Relaxed structures: F-43m ZnTe(100) on Fm-3m BaO(100)

4 cells of ZnTe(100) on 5 of BaO(100), with [01-1] along [01-3]; the film is strained by +1.4% and +1.4% in the plane and −1.5% along its normal. The learned potential PET-MAD placed the film on the substrate, for up to three pairs of terminations. DFT then relaxed up to 6 Å on each side of the interface, with the rest of the substrate held and the rest of the film rigid, and the same atoms of each slab alone.

The interface (35 Ba, 35 O, 24 Te and 24 Zn atoms), relaxed in r2SCAN+rVV10:
118
Lattice="3.9007 7.8013 0 -7.8013 3.9007 0 0 0 48" pbc="T T F"
Ba -3.901 3.9 6.538
Ba 0 3.9 6.538
Ba -3.901 7.8 6.538
Ba -0.001 7.8 6.538
Ba 3.9 7.8 6.538
O -1.955 1.942 6.676
O -5.856 5.843 6.676
O -1.955 5.843 6.676
O 1.946 5.843 6.676
O -1.955 9.743 6.676
O -0.007 0.004 9.21
O -3.908 3.905 9.21
O -0.007 3.905 9.21
O -3.908 7.806 9.21
O -0.007 7.806 9.21
Ba -1.947 1.954 9.268
Ba -5.848 5.855 9.268
Ba -1.947 5.855 9.268
Ba 1.953 5.855 9.268
Ba -1.947 9.755 9.268
Ba 0 0 12.048
O -1.95 1.95 12.048
Ba -3.901 3.901 12.048
Ba 0 3.901 12.048
O -5.851 5.851 12.048
O -1.95 5.851 12.048
O 1.95 5.851 12.048
Ba -3.901 7.801 12.048
Ba 0 7.801 12.048
O -1.95 9.752 12.048
O 0 0 14.806
Ba -1.95 1.95 14.806
O -3.901 3.901 14.806
O 0 3.901 14.806
Ba -5.851 5.851 14.806
Ba -1.95 5.851 14.806
Ba 1.95 5.851 14.806
O -3.901 7.801 14.806
O 0 7.801 14.806
Ba -1.95 9.752 14.806
Ba 0 0 17.564
O -1.95 1.95 17.564
Ba -3.901 3.901 17.564
Ba 0 3.901 17.564
O -5.851 5.851 17.564
O -1.95 5.851 17.564
O 1.95 5.851 17.564
Ba -3.901 7.801 17.564
Ba 0 7.801 17.564
O -1.95 9.752 17.564
Ba -1.933 1.95 20.316
Ba 1.965 5.82 20.282
Ba -1.948 5.869 20.274
O -7.697 3.913 20.398
O -3.989 3.884 20.385
O 0.041 3.865 20.4
Ba -5.855 5.861 20.403
O -3.889 7.804 20.393
O -0.03 7.843 20.39
Ba -1.936 9.748 20.369
O -1.963 5.804 22.748
O -1.935 1.949 22.832
O 1.945 5.905 22.757
Ba -3.784 3.917 23.132
Ba -0.128 4.028 23.142
Ba 0.14 7.698 23.099
Ba -3.864 7.795 23.178
Ba 3.787 7.77 23.159
O -5.809 5.905 23.41
O -1.95 9.716 23.445
Zn -6.154 6.225 25.267
Zn -1.541 9.387 25.288
Te 2.09 4.771 26.209
Te -1.91 6.914 26.206
Te 0.037 0.746 26.49
Te -3.73 3.116 26.46
Zn 0.092 5.849 27.717
Zn -3.809 7.791 27.847
Zn -1.853 1.938 27.936
Zn -5.732 3.885 28.006
Te -0.86 3.937 29.335
Te 1.06 7.745 29.339
Te -4.758 5.874 29.404
Te -2.838 9.706 29.401
Zn 1.077 2.914 30.868
Zn -2.824 4.865 30.868
Zn 3.027 6.815 30.868
Zn -0.874 8.765 30.868
Te 0.101 0.964 32.366
Te -3.799 2.914 32.366
Te 2.052 4.865 32.366
Te -1.849 6.815 32.366
Zn -1.849 1.939 33.864
Zn -5.75 3.889 33.864
Zn 0.101 5.84 33.864
Zn -3.799 7.79 33.864
Te -0.874 3.889 35.362
Te -4.774 5.84 35.362
Te 1.077 7.79 35.362
Te -2.824 9.741 35.362
Zn 1.077 2.914 36.86
Zn -2.824 4.865 36.86
Zn 3.027 6.815 36.86
Zn -0.874 8.765 36.86
Te 0.093 0.954 38.359
Te -3.796 2.928 38.359
Te 2.055 4.878 38.359
Te -1.857 6.805 38.359
Zn -1.85 1.942 39.874
Zn -5.753 3.892 39.876
Zn 0.098 5.842 39.876
Zn -3.801 7.793 39.874
Te -0.65 3.779 41.447
Te -5.014 5.962 41.444
Te 0.837 7.913 41.444
Te -2.6 9.63 41.447
Zn -2.834 4.868 41.492
Zn 3.017 6.819 41.492

The strained slab of F-43m ZnTe(100) alone (24 Te and 24 Zn atoms), relaxed in r2SCAN+rVV10:
48
Lattice="3.9007 7.8013 0 -7.8013 3.9007 0 0 0 28.8" pbc="T T F"
Te -0.008 0.729 6.813
Zn 1.088 2.918 6.755
Te -3.669 3.158 6.814
Te 2.182 5.107 6.813
Te -1.957 6.581 6.813
Zn -0.864 8.77 6.756
Zn -1.839 1.942 8.377
Zn -5.74 3.892 8.378
Zn 0.112 5.842 8.377
Zn -3.79 7.793 8.377
Te -0.852 3.886 9.902
Te -4.777 5.848 9.902
Te 1.074 7.799 9.902
Te -2.802 9.737 9.902
Zn 1.086 2.915 11.4
Zn -2.815 4.865 11.4
Zn 3.036 6.816 11.4
Zn -0.865 8.766 11.4
Te 0.11 0.965 12.898
Te -3.79 2.915 12.898
Te 2.061 4.865 12.898
Te -1.84 6.816 12.898
Zn -1.84 1.94 14.396
Zn -5.741 3.89 14.396
Zn 0.11 5.84 14.396
Zn -3.79 7.791 14.396
Te -0.865 3.89 15.894
Te -4.765 5.84 15.894
Te 1.086 7.791 15.894
Te -2.815 9.741 15.894
Zn 1.086 2.915 17.392
Zn -2.815 4.865 17.392
Zn 3.036 6.816 17.392
Zn -0.865 8.766 17.392
Te 0.102 0.955 18.89
Te -3.787 2.928 18.89
Te 2.064 4.878 18.89
Te -1.848 6.806 18.89
Zn -1.841 1.942 20.406
Zn -5.744 3.892 20.408
Zn 0.107 5.843 20.408
Zn -3.792 7.793 20.406
Te -0.641 3.78 21.979
Zn -2.825 4.869 22.023
Te -5.005 5.963 21.975
Zn 3.026 6.819 22.023
Te 0.846 7.913 21.975
Te -2.591 9.63 21.979

The interface (35 Ba, 35 O, 24 Te and 24 Zn atoms), relaxed in r2SCAN+rVV10:
118
Lattice="3.9007 7.8013 0 -7.8013 3.9007 0 0 0 51.2" pbc="T T F"
Ba -3.901 3.9 6.505
Ba 0 3.9 6.505
Ba -3.901 7.8 6.505
Ba -0.001 7.8 6.505
Ba 3.9 7.8 6.505
O -1.955 1.942 6.643
O -5.856 5.843 6.643
O -1.955 5.843 6.643
O 1.946 5.843 6.643
O -1.955 9.743 6.643
O -0.007 0.004 9.177
Ba -1.947 1.954 9.235
O -3.908 3.905 9.177
O -0.007 3.905 9.177
Ba -5.848 5.855 9.235
Ba -1.947 5.855 9.235
Ba 1.953 5.855 9.235
O -3.908 7.806 9.177
O -0.007 7.806 9.177
Ba -1.947 9.755 9.235
Ba 0 0 12.015
O -1.95 1.95 12.015
Ba -3.901 3.901 12.015
Ba 0 3.901 12.015
O -5.851 5.851 12.015
O -1.95 5.851 12.015
O 1.95 5.851 12.015
Ba -3.901 7.801 12.015
Ba 0 7.801 12.015
O -1.95 9.752 12.015
O 0 0 14.773
Ba -1.95 1.95 14.773
O -3.901 3.901 14.773
O 0 3.901 14.773
Ba -5.851 5.851 14.773
Ba -1.95 5.851 14.773
Ba 1.95 5.851 14.773
O -3.901 7.801 14.773
O 0 7.801 14.773
Ba -1.95 9.752 14.773
Ba 0 0 17.531
O -1.95 1.95 17.531
Ba -3.901 3.901 17.531
Ba 0 3.901 17.531
O -5.851 5.851 17.531
O -1.95 5.851 17.531
O 1.95 5.851 17.531
Ba -3.901 7.801 17.531
Ba 0 7.801 17.531
O -1.95 9.752 17.531
Ba -1.951 1.941 20.295
O 0.013 3.899 20.324
Ba -5.848 5.817 20.304
Ba 1.995 5.849 20.294
Ba -1.962 5.857 20.292
O -3.914 3.85 20.411
O -3.874 7.824 20.406
O -0.027 7.803 20.401
Ba -1.948 9.747 20.393
O -3.858 11.677 20.413
O -1.97 1.909 22.839
O -5.817 5.797 22.858
O -1.954 5.806 22.855
O 1.966 5.839 22.867
Ba 0.004 3.939 22.982
Ba -3.795 3.918 23.128
Ba -4.01 7.704 23.117
Ba 0.098 7.674 23.067
Ba -0.036 0.119 23.17
O -1.959 9.742 23.208
Te -1.872 9.432 25.392
Te -0.051 2.618 26.187
Zn -0.833 8.442 27.751
Zn -3.05 9.558 27.777
Zn -1.386 3.721 28.018
Zn -6.212 6.171 28.048
Te -0.879 6.023 29.113
Te -2.905 1.999 29.233
Te -4.749 7.972 29.179
Te -6.747 3.957 29.289
Zn -0.924 1.06 30.733
Zn 1.046 5.013 30.693
Zn -2.836 6.894 30.705
Zn -4.774 3.032 30.765
Te 0.077 3.026 32.222
Te -3.824 4.976 32.222
Te 2.027 6.927 32.222
Te -1.873 8.877 32.222
Zn -1.873 4.001 33.72
Zn -5.774 5.952 33.72
Zn 0.077 7.902 33.72
Zn -3.824 9.852 33.72
Te -2.849 2.051 35.218
Te -6.749 4.001 35.218
Te -0.898 5.952 35.218
Te -4.799 7.902 35.218
Zn -0.898 1.076 36.717
Zn -4.799 3.026 36.717
Zn 1.052 4.976 36.717
Zn -2.849 6.927 36.717
Te 0.077 3.026 38.215
Te -3.824 4.976 38.215
Te 2.027 6.927 38.215
Te -1.873 8.877 38.215
Zn -1.854 3.989 39.704
Zn -5.793 5.962 39.703
Zn 0.058 7.912 39.703
Zn -3.805 9.84 39.704
Te -2.851 2.052 41.221
Te -6.753 4.003 41.219
Te -0.902 5.953 41.219
Te -4.801 7.903 41.221
Zn -4.54 3.554 42.581
Zn 1.311 5.504 42.581
Zn -3.114 6.399 42.583
Zn 2.736 8.349 42.583
Te -3.839 4.981 44.499
Te 2.012 6.932 44.499

The strained slab of F-43m ZnTe(100) alone (24 Te and 24 Zn atoms), relaxed in r2SCAN+rVV10:
48
Lattice="3.9007 7.8013 0 -7.8013 3.9007 0 0 0 32" pbc="T T F"
Te 0.088 2.986 6.702
Te -1.862 8.838 6.702
Zn -1.324 3.709 8.614
Zn -6.288 6.19 8.615
Zn -0.437 8.141 8.615
Zn -3.275 9.56 8.614
Te -2.832 2.023 9.994
Te -6.731 3.972 9.994
Te -0.88 5.923 9.993
Te -4.783 7.874 9.994
Zn -0.892 1.024 11.508
Zn -4.774 3.014 11.509
Zn 1.077 4.964 11.509
Zn -2.843 6.875 11.508
Te 0.093 2.994 13.004
Te -3.807 4.944 13.004
Te 2.044 6.895 13.004
Te -1.857 8.845 13.004
Zn -1.857 3.969 14.502
Zn -5.758 5.92 14.502
Zn 0.093 7.87 14.502
Zn -3.807 9.82 14.502
Te -2.832 2.019 16
Te -6.733 3.969 16
Te -0.882 5.92 16
Te -4.782 7.87 16
Zn -0.882 1.044 17.498
Zn -4.782 2.994 17.498
Zn 1.069 4.944 17.498
Zn -2.832 6.895 17.498
Te 0.093 2.994 18.996
Te -3.807 4.944 18.996
Te 2.044 6.895 18.996
Te -1.857 8.845 18.996
Zn -1.838 3.957 20.486
Zn -5.777 5.929 20.485
Zn 0.074 7.88 20.485
Zn -3.788 9.808 20.486
Te -2.835 2.02 22.003
Te -6.737 3.971 22
Te -0.886 5.921 22
Te -4.785 7.871 22.003
Zn -4.524 3.522 23.363
Zn 1.328 5.472 23.363
Zn -3.098 6.367 23.365
Zn 2.753 8.317 23.365
Te -3.822 4.949 25.281
Te 2.028 6.899 25.281
